Relaxed structures: In0.3125Ga0.6875As/GaAs on In0.125Al0.875As(001)

Each layer is strained to the substrate's lattice, and an alloy is one quasirandom cell.

A superlattice of the two layers (As48Ga39In9), relaxed in r2SCAN:
96
Lattice="8.0865 0 0 0 8.0865 0 0 0 34.3372" pbc="T T T"
In 0.03 4.057 0.796
Ga 4.01 4.064 0.799
In 0.037 8.069 0.79
In 4.009 8.074 0.797
As 5.971 4.131 2.246
As 6.069 7.997 2.336
As 2.109 4.038 2.369
As 2.021 0.006 2.46
Ga 2.039 2.039 3.823
In 6.052 2.043 3.783
Ga 2.035 6.046 3.8
Ga 6.048 6.043 3.75
As 8.061 6.045 5.166
As 4.066 6.06 5.186
As 0.082 2.031 5.286
As 3.964 2.022 5.308
Ga 4.049 4.077 6.625
Ga 8.08 4.074 6.625
Ga 4.048 8.048 6.624
Ga 8.08 8.047 6.623
As 6.062 4.044 8.035
As 2.023 4.142 7.971
As 2.033 7.984 7.991
As 6.049 0 8.055
Ga 2.039 6.049 9.448
In 2.042 2.033 9.47
Ga 6.044 2.038 9.466
Ga 6.048 6.051 9.454
As 0.014 6.063 10.789
As 7.987 2.015 10.912
As 4.029 5.983 10.877
As 4.14 2.118 11.002
Ga 4.046 4.093 12.444
In 0.008 4.083 12.453
In 0.01 8.039 12.459
In 4.042 8.053 12.453
As 5.972 4.167 13.932
As 2.12 4.049 13.985
As 6.067 7.968 14.038
As 2.029 0.006 14.089
Ga 2.048 2.05 15.441
In 6.05 2.051 15.427
Ga 2.045 6.047 15.436
Ga 6.046 6.04 15.478
As 0.013 6.04 16.837
As 0.095 2.047 16.904
As 3.957 2.028 16.947
As 4.034 6.058 16.88
Ga 0.024 8.073 18.244
Ga 0.025 4.059 18.288
Ga 4.022 4.058 18.302
Ga 4.023 8.071 18.288
As 6.076 -0.001 19.639
As 6.07 4.044 19.658
As 2.02 4.063 19.706
As 2.013 8.068 19.685
Ga 6.069 2.019 21.047
Ga 6.069 6.068 21.049
Ga 2.019 2.018 21.061
Ga 2.018 6.069 21.097
As 4.047 2.019 22.446
As 8.084 2.02 22.45
As 4.054 6.068 22.458
As 8.076 6.066 22.463
Ga 4.047 0.002 23.845
Ga 8.082 0.003 23.845
Ga 4.047 4.041 23.845
Ga 8.082 4.041 23.845
As 2.02 0 25.229
As 6.066 0.002 25.235
As 2.019 4.043 25.234
As 6.067 4.041 25.239
Ga 2.018 2.018 26.624
Ga 6.068 2.018 26.624
Ga 2.018 6.068 26.625
Ga 6.068 6.068 26.625
As 4.045 2.018 28.004
As 8.083 2.012 28.022
As 4.044 6.068 28.008
As 8.084 6.074 28.027
Ga 4.045 0.002 29.4
Ga 8.081 0.003 29.442
Ga 4.046 4.04 29.387
Ga 8.082 4.04 29.4
As 2.045 0.009 30.809
As 6.037 0.001 30.829
As 2.027 4.034 30.767
As 6.057 4.041 30.788
Ga 2.043 2.042 32.195
Ga 6.039 2.04 32.211
Ga 2.04 6.045 32.157
Ga 6.038 6.045 32.203
As 0.005 2.023 33.538
As 0.02 6.06 33.505
As 4.032 2.117 33.64
As 4.012 5.975 33.605
